Relaxed structures from a DFT study of La in place of Hf at the 180° domain wall on (100) in polar orthorhombic (Pca21) HfO2

They can include metastable forms and reference structures, such as a clean host or a free molecule. Learned potentials proposed many of the starting structures, and made any amorphous part.

The defect with the wall at one place (Hf63LaO128, charge -1), relaxed in r2SCAN+rVV10:
192
Lattice="5.0433 5.0175 0 -5.0433 5.0175 0 0.0001 -0.3324 41.897" pbc="T T T"
O -1.276 3.885 0.117
O 3.767 3.885 0.117
O -3.837 6.078 0.498
O 1.206 6.078 0.498
Hf -0.199 2.421 1.14
Hf -0.199 7.439 1.14
Hf -2.681 4.743 1.472
Hf 2.362 4.743 1.472
O -1.02 5.833 2.091
O 4.023 5.833 2.091
O 1.081 3.392 2.497
O 1.081 8.409 2.497
O -1.444 3.412 2.718
O -1.444 8.429 2.718
O -3.465 5.776 3.193
O 1.578 5.776 3.193
Hf -0.2 4.785 3.755
Hf -0.2 9.802 3.755
Hf 2.332 2.422 4.087
Hf 2.332 7.439 4.086
O -0.906 1.447 4.639
O -0.906 6.465 4.639
O 1.075 3.804 5.122
O 1.075 8.822 5.122
O -1.45 3.809 5.312
O 3.593 3.809 5.312
O -3.419 6.47 5.828
O 1.624 6.47 5.828
Hf -0.193 2.453 6.371
Hf -0.193 7.47 6.371
Hf -2.709 4.782 6.702
Hf 2.334 4.782 6.702
O -0.887 5.768 7.219
O 4.156 5.768 7.219
O 1.076 3.42 7.746
O 1.076 8.438 7.745
O -1.446 3.42 7.915
O -1.445 8.438 7.916
O -3.402 5.776 8.442
O 1.641 5.775 8.442
Hf -0.191 4.796 8.98
Hf 4.852 4.797 8.98
Hf 2.332 2.459 9.317
Hf 2.333 7.477 9.317
O -0.877 1.487 9.819
O -0.877 6.504 9.819
O 1.077 3.839 10.357
O 1.077 8.856 10.354
O -1.448 3.836 10.519
O 3.596 3.835 10.521
O -3.403 6.506 11.05
O 1.64 6.504 11.05
Hf -0.188 2.477 11.593
Hf -0.188 7.494 11.593
Hf -2.709 4.808 11.928
Hf 2.334 4.806 11.931
O -0.88 5.79 12.425
O 4.164 5.789 12.422
O 1.076 3.439 12.967
O 1.076 8.459 12.958
O -1.444 3.446 13.127
O -1.444 8.465 13.135
O -3.403 5.8 13.652
O 1.639 5.799 13.651
Hf -0.189 4.818 14.205
Hf 4.855 4.819 14.206
Hf 2.333 2.48 14.547
Hf 2.332 7.498 14.537
O -0.885 1.505 15.035
O -0.885 6.518 15.042
O -3.964 3.856 15.552
O 1.08 3.866 15.574
O -1.443 3.86 15.737
O 3.599 3.851 15.758
O 1.617 1.501 16.247
O 1.626 6.51 16.245
Hf -0.191 2.502 16.818
Hf -0.178 7.516 16.825
Hf -2.711 4.837 17.151
Hf 2.331 4.834 17.162
O -0.915 0.821 17.66
O -0.921 5.852 17.693
O 1.089 8.493 18.128
O 1.079 3.46 18.186
O -1.446 3.462 18.345
O 3.621 3.489 18.402
O -3.431 5.854 18.832
O 1.546 5.856 18.82
Hf -0.206 4.836 19.445
Hf 4.885 4.863 19.442
Hf 2.332 2.541 19.79
Hf 2.329 7.466 19.758
O -1.107 1.313 20.371
O -1.067 6.379 20.49
O 1.051 8.806 20.697
O 1.148 3.993 20.777
O -1.322 3.7 20.889
O 3.62 3.798 21.082
O 1.323 1.55 21.263
O 1.483 6.514 21.478
Hf -0.129 2.57 22.112
Hf -0.097 7.617 22.147
La -2.582 4.981 22.34
Hf 2.391 4.92 22.383
O -1.316 1.302 23.071
O 1.315 3.454 23.365
O -1.042 6.362 23.38
O 1.209 8.405 23.587
O 3.787 3.841 23.719
O -1.132 3.653 23.774
O 1.466 5.834 24.12
O -3.795 6.057 24.166
Hf -2.315 2.286 24.75
Hf -2.339 7.387 24.75
Hf 0.104 4.713 25.037
Hf 0.183 9.651 25.066
O -1.56 5.736 25.748
O 3.593 5.755 25.75
O 1.42 3.349 26.084
O 1.456 8.313 26.147
O -1.088 8.329 26.34
O -1.08 3.34 26.363
O 0.932 5.715 26.809
O -4.102 5.675 26.856
Hf 2.702 4.705 27.336
Hf -2.328 4.692 27.372
Hf 0.17 2.328 27.665
Hf 0.185 7.365 27.696
O -1.608 6.372 28.291
O 3.407 6.376 28.278
O 1.43 3.709 28.731
O -3.612 3.714 28.775
O 3.953 3.737 28.939
O -1.086 3.719 28.958
O 0.88 1.373 29.474
O 0.891 6.38 29.467
Hf -2.341 2.361 29.976
Hf -2.346 7.382 29.962
Hf -4.866 4.695 30.302
Hf 0.174 4.691 30.297
O -1.643 5.69 30.865
O 3.403 5.688 30.867
O 1.433 3.343 31.373
O 1.434 8.355 31.384
O -1.089 3.333 31.558
O -1.09 8.348 31.55
O 0.872 0.671 32.086
O 0.871 5.688 32.084
Hf -2.343 4.714 32.581
Hf 2.699 4.713 32.579
Hf 0.18 2.374 32.916
Hf 0.18 7.392 32.916
O -1.648 1.392 33.469
O -1.648 6.411 33.47
O -3.609 3.749 33.99
O 1.434 3.747 33.986
O -1.087 3.751 34.164
O 3.956 3.752 34.162
O 0.877 1.402 34.689
O 0.878 6.419 34.688
Hf -2.345 2.388 35.195
Hf -2.345 7.406 35.195
Hf -4.861 4.717 35.527
Hf 0.183 4.718 35.526
O -1.633 5.721 36.083
O 3.41 5.72 36.083
O -3.603 3.363 36.595
O 1.441 3.364 36.593
O -1.085 3.366 36.786
O -1.085 8.383 36.785
O 0.896 0.705 37.27
O 0.896 5.723 37.27
Hf -2.341 4.749 37.811
Hf 2.702 4.75 37.811
Hf 0.191 2.386 38.142
Hf 0.191 7.404 38.142
O -1.587 1.394 38.718
O -1.587 6.411 38.718
O -3.609 3.758 39.19
O 1.435 3.758 39.189
O -1.091 3.78 39.411
O 3.952 3.78 39.411
O 1.009 1.339 39.819
O 1.009 6.356 39.819
Hf -2.371 2.426 40.426
Hf 2.672 2.426 40.426
Hf -4.854 4.748 40.758
Hf 0.189 4.748 40.757
O -1.217 1.091 41.413
O -1.217 6.109 41.413
O 1.266 3.285 41.79
O 1.266 8.303 41.79

The defect with the wall at one place (Hf63LaO128, charge -1), relaxed in r2SCAN+rVV10:
192
Lattice="5.0433 5.0175 0 -5.0433 5.0175 0 0.0001 -0.3324 41.897" pbc="T T T"
O -1.274 3.878 0.117
O 3.769 3.878 0.117
O -3.835 6.063 0.509
O 1.208 6.063 0.509
Hf -0.213 2.392 1.139
Hf -0.213 7.41 1.139
Hf -2.692 4.705 1.477
Hf 2.351 4.705 1.477
O -1.025 5.792 2.09
O 4.018 5.792 2.09
O 1.073 3.338 2.498
O 1.073 8.355 2.498
O -1.458 3.363 2.715
O -1.458 8.38 2.715
O -3.476 5.713 3.2
O 1.567 5.713 3.2
Hf -0.209 4.718 3.756
Hf -0.209 9.736 3.756
Hf 2.322 2.357 4.088
Hf 2.322 7.375 4.088
O -0.921 1.373 4.638
O -0.921 6.39 4.638
O 1.059 3.723 5.125
O 1.059 8.74 5.125
O -1.461 3.728 5.312
O 3.582 3.728 5.312
O -3.428 6.384 5.828
O 1.616 6.384 5.828
Hf -0.209 2.354 6.372
Hf -0.209 7.371 6.371
Hf -2.726 4.688 6.702
Hf 2.317 4.688 6.702
O -0.898 5.662 7.218
O 4.145 5.662 7.218
O 1.062 3.309 7.746
O 1.063 8.327 7.745
O -1.464 3.309 7.913
O -1.464 8.326 7.914
O -3.422 5.658 8.443
O 1.621 5.657 8.443
Hf -0.206 4.667 8.98
Hf -0.206 9.685 8.98
Hf 2.317 2.336 9.317
Hf 2.317 7.353 9.317
O -0.896 1.354 9.816
O -0.897 6.37 9.816
O 1.056 3.698 10.358
O 1.056 8.716 10.355
O -1.464 3.696 10.518
O 3.58 3.696 10.519
O 1.628 6.358 11.049
O -3.415 6.36 11.05
Hf -0.21 2.317 11.591
Hf -0.21 7.334 11.591
Hf -2.73 4.654 11.928
Hf 2.313 4.653 11.93
O -0.893 5.622 12.421
O 4.15 5.622 12.419
O 1.057 3.268 12.966
O 1.057 8.288 12.958
O -1.469 3.273 13.122
O -1.469 8.29 13.127
O -3.422 5.621 13.656
O 1.619 5.62 13.654
Hf -0.209 4.627 14.203
Hf -0.208 9.645 14.203
Hf 2.314 2.298 14.544
Hf 2.314 7.318 14.538
O -0.898 1.318 15.025
O -0.902 6.331 15.029
O 1.053 3.663 15.577
O 1.055 8.678 15.557
O -1.466 3.663 15.732
O 3.576 3.656 15.74
O -3.425 6.321 16.264
O 1.622 6.308 16.251
Hf -0.216 2.28 16.812
Hf -0.204 7.297 16.813
Hf -2.729 4.627 17.16
Hf 2.309 4.615 17.156
O 4.133 5.592 17.638
O -0.904 5.605 17.664
O 1.073 8.253 18.13
O 1.058 3.221 18.191
O -1.466 3.225 18.326
O -1.456 8.253 18.358
O -3.418 5.582 18.897
O 1.582 5.592 18.858
Hf -0.223 4.576 19.44
Hf -0.193 9.582 19.422
Hf 2.302 2.313 19.789
Hf 2.351 7.228 19.75
O -0.95 1.155 20.298
O -1.004 6.183 20.398
O 1.008 8.51 20.698
O 1.098 3.767 20.799
O -1.36 3.472 20.89
O 3.59 3.57 21.019
O 1.486 1.44 21.424
O 1.696 6.329 21.56
Hf -0.224 2.206 22.099
Hf -0.144 7.26 22.085
Hf 2.326 4.583 22.407
La -2.678 4.654 22.373
O 4.165 5.496 22.942
O -0.637 5.599 23.06
O 1.08 3.232 23.43
O 1.022 8.095 23.624
O -1.477 8.173 23.671
O -1.348 3.106 23.787
O 1.706 5.534 24.192
O -3.699 5.742 24.235
Hf -0.071 4.536 24.735
Hf -0.182 9.515 24.727
Hf 2.323 2.223 25.07
Hf 2.361 7.235 25.086
O -1.34 5.826 25.683
O 3.793 5.863 25.803
O -3.775 3.702 26.146
O 1.269 3.668 26.128
O -1.237 8.39 26.342
O -1.227 3.398 26.365
O 1.308 6.22 26.724
O 1.382 1.252 26.808
Hf -2.301 4.868 27.348
Hf 2.732 4.861 27.342
Hf 0.151 2.532 27.688
Hf 0.186 7.58 27.692
O -1.507 1.441 28.349
O -1.448 6.452 28.339
O -3.582 3.896 28.749
O 1.451 3.884 28.73
O 3.977 3.875 28.948
O -1.067 3.863 28.969
O 0.962 6.527 29.442
O 0.944 1.51 29.461
Hf -2.309 2.491 29.977
Hf 2.73 2.487 29.956
Hf -4.841 4.853 30.304
Hf 0.201 4.858 30.292
O -1.608 5.833 30.888
O 3.444 5.832 30.896
O -3.588 3.47 31.37
O 1.457 3.473 31.359
O -1.062 3.465 31.561
O -1.064 8.475 31.551
O 0.907 0.795 32.083
O 0.907 5.816 32.075
Hf -2.321 4.821 32.586
Hf 2.72 4.817 32.581
Hf 0.197 2.488 32.913
Hf 0.197 7.506 32.914
O -1.618 1.49 33.476
O -1.616 6.508 33.476
O -3.589 3.84 33.987
O 1.453 3.84 33.984
O -1.072 3.844 34.168
O 3.971 3.845 34.164
O 0.897 1.488 34.687
O 0.897 6.504 34.685
Hf -2.325 2.463 35.197
Hf 2.719 2.465 35.197
Hf -4.842 4.801 35.526
Hf 0.201 4.801 35.527
O -1.619 5.791 36.086
O 3.425 5.79 36.086
O -3.59 3.429 36.593
O 1.453 3.43 36.592
O -1.067 3.431 36.786
O -1.067 8.448 36.785
O 0.915 0.765 37.27
O 0.915 5.782 37.27
Hf -2.33 4.797 37.812
Hf 2.714 4.797 37.812
Hf 0.201 2.436 38.142
Hf 0.201 7.454 38.142
O -1.572 1.439 38.713
O -1.572 6.456 38.713
O -3.593 3.789 39.192
O 1.45 3.789 39.192
O -1.081 3.816 39.411
O 3.962 3.816 39.41
O 1.017 1.362 39.821
O 1.017 6.379 39.821
Hf -2.358 2.447 40.423
Hf 2.685 2.447 40.423
Hf -4.838 4.761 40.761
Hf 0.205 4.761 40.761
O -1.217 1.089 41.403
O -1.217 6.106 41.403
O 1.265 3.275 41.791
O 1.265 8.293 41.792

The defect with the wall at one place (Hf63LaO128, charge -1), relaxed in r2SCAN+rVV10:
192
Lattice="5.0433 5.0175 0 -5.0433 5.0175 0 0.0001 -0.3324 41.897" pbc="T T T"
O -1.284 3.883 0.118
O 3.759 3.883 0.118
O -3.845 6.079 0.494
O 1.199 6.079 0.494
Hf -0.203 2.425 1.14
Hf -0.203 7.443 1.14
Hf -2.686 4.749 1.47
Hf 2.357 4.749 1.47
O -1.027 5.84 2.091
O 4.016 5.841 2.091
O 1.075 3.403 2.495
O 1.075 8.42 2.495
O -1.449 3.421 2.718
O -1.449 8.439 2.718
O -3.472 5.788 3.19
O 1.572 5.788 3.19
Hf -0.208 4.799 3.754
Hf 4.835 4.799 3.754
Hf 2.324 2.435 4.085
Hf 2.324 7.453 4.085
O -0.912 1.464 4.638
O -0.912 6.481 4.638
O 1.068 3.822 5.121
O 1.068 8.839 5.121
O -1.459 3.827 5.311
O 3.585 3.827 5.311
O -3.428 6.49 5.827
O 1.616 6.49 5.827
Hf -0.201 2.475 6.369
Hf -0.2 7.492 6.369
Hf -2.717 4.803 6.701
Hf 2.326 4.803 6.701
O -0.896 5.791 7.217
O 4.147 5.791 7.217
O 1.066 3.446 7.745
O 1.066 8.463 7.745
O -1.454 3.445 7.914
O -1.454 8.463 7.914
O -3.41 5.802 8.442
O 1.634 5.802 8.442
Hf -0.201 4.826 8.979
Hf 4.842 4.827 8.979
Hf 2.322 2.489 9.316
Hf 2.322 7.506 9.316
O -0.884 1.52 9.817
O -0.885 6.536 9.817
O 1.066 3.872 10.357
O 1.066 8.889 10.354
O -1.459 3.87 10.516
O 3.584 3.869 10.517
O -3.412 6.542 11.052
O 1.631 6.54 11.051
Hf -0.199 2.514 11.591
Hf -0.199 7.532 11.59
Hf -2.719 4.844 11.927
Hf 2.324 4.842 11.929
O -0.887 0.807 12.417
O -0.887 5.825 12.419
O 1.063 3.479 12.969
O 1.063 8.499 12.959
O -1.456 3.484 13.121
O 3.586 3.483 13.127
O -3.406 5.839 13.656
O 1.636 5.838 13.654
Hf -0.202 4.862 14.202
Hf 4.842 4.863 14.201
Hf 2.321 2.525 14.544
Hf 2.322 7.546 14.537
O -0.881 1.561 15.024
O -0.886 6.574 15.027
O -3.976 3.909 15.554
O 1.065 3.912 15.578
O -1.461 3.913 15.727
O 3.583 3.906 15.736
O 1.627 1.562 16.271
O 1.631 6.566 16.255
Hf -0.204 2.554 16.812
Hf -0.189 7.572 16.81
Hf -2.714 4.892 17.162
Hf 2.323 4.879 17.154
O -0.898 0.847 17.63
O -0.89 5.88 17.655
O 1.082 8.538 18.131
O 1.065 3.508 18.199
O -1.451 3.508 18.318
O 3.601 3.52 18.354
O -3.39 5.873 18.912
O 1.612 5.879 18.862
Hf -0.216 4.893 19.435
Hf 4.855 4.875 19.416
Hf -2.678 2.51 19.75
Hf 2.313 2.624 19.791
O -0.902 1.493 20.285
O -0.978 6.519 20.382
O 1.014 8.822 20.687
O 1.099 4.108 20.821
O -1.359 3.808 20.864
O 3.597 3.916 21.009
O 1.525 1.817 21.461
O 1.741 6.673 21.584
Hf -0.204 2.595 22.091
Hf -0.127 7.617 22.089
La -2.677 4.991 22.343
Hf 2.35 4.916 22.417
O -0.805 0.848 22.927
O -0.587 5.926 23.018
O 1.094 3.576 23.466
O 1.027 8.454 23.621
O 3.589 3.534 23.654
O -1.348 3.504 23.773
O 1.805 5.849 24.247
O -3.513 5.999 24.304
Hf -0.103 4.946 24.74
Hf 4.846 4.928 24.729
Hf -2.689 2.595 25.078
Hf 2.339 2.604 25.073
O -0.916 1.559 25.707
O -0.926 6.601 25.651
O 1.103 3.954 26.133
O -3.951 3.991 26.156
O 3.617 3.972 26.347
O -1.415 3.975 26.364
O 1.568 1.587 26.825
O 1.51 6.561 26.766
Hf -0.147 7.646 27.346
Hf -0.139 2.615 27.357
Hf -2.696 4.955 27.681
Hf 2.347 4.96 27.684
O -1.294 1.298 28.387
O -1.269 6.31 28.39
O 1.256 3.515 28.739
O 1.256 8.517 28.738
O -1.245 3.764 28.968
O 3.798 3.771 28.955
O 1.333 5.958 29.35
O -3.717 5.958 29.356
Hf -2.33 2.315 29.969
Hf -2.329 7.331 29.959
Hf -4.893 4.636 30.291
Hf 0.147 4.643 30.287
O -1.502 5.741 30.956
O 3.548 5.739 30.955
O 1.432 3.295 31.337
O 1.432 8.313 31.342
O -1.089 3.316 31.571
O -1.089 8.329 31.564
O -4.106 5.678 32.044
O 0.94 5.681 32.041
Hf -2.333 4.693 32.579
Hf 2.71 4.691 32.576
Hf 0.179 2.324 32.904
Hf 0.179 7.341 32.906
O -1.618 6.362 33.503
O 3.423 6.362 33.501
O -3.613 3.708 33.965
O 1.43 3.708 33.963
O -1.089 3.717 34.17
O 3.955 3.717 34.167
O 0.896 1.36 34.673
O 0.896 6.377 34.672
Hf -2.346 2.363 35.197
Hf -2.346 7.382 35.197
Hf -4.866 4.693 35.52
Hf 0.177 4.692 35.52
O -1.624 5.704 36.093
O 3.42 5.703 36.092
O -3.61 3.347 36.584
O 1.433 3.347 36.584
O -1.093 3.346 36.789
O -1.093 8.364 36.789
O 0.897 0.692 37.264
O 0.898 5.71 37.263
Hf -2.346 4.735 37.811
Hf 2.697 4.735 37.811
Hf 0.185 2.368 38.139
Hf 0.185 7.386 38.139
O -1.59 1.376 38.723
O -1.59 6.394 38.723
O -3.618 3.743 39.184
O 1.425 3.743 39.183
O -1.099 3.766 39.412
O 3.945 3.766 39.412
O 1.005 1.326 39.817
O 1.005 6.343 39.817
Hf -2.379 2.417 40.426
Hf 2.664 2.417 40.426
Hf -4.864 4.742 40.755
Hf 0.179 4.742 40.755
O -1.222 1.088 41.415
O -1.222 6.106 41.415
O 1.259 3.285 41.787
O 1.259 8.302 41.787
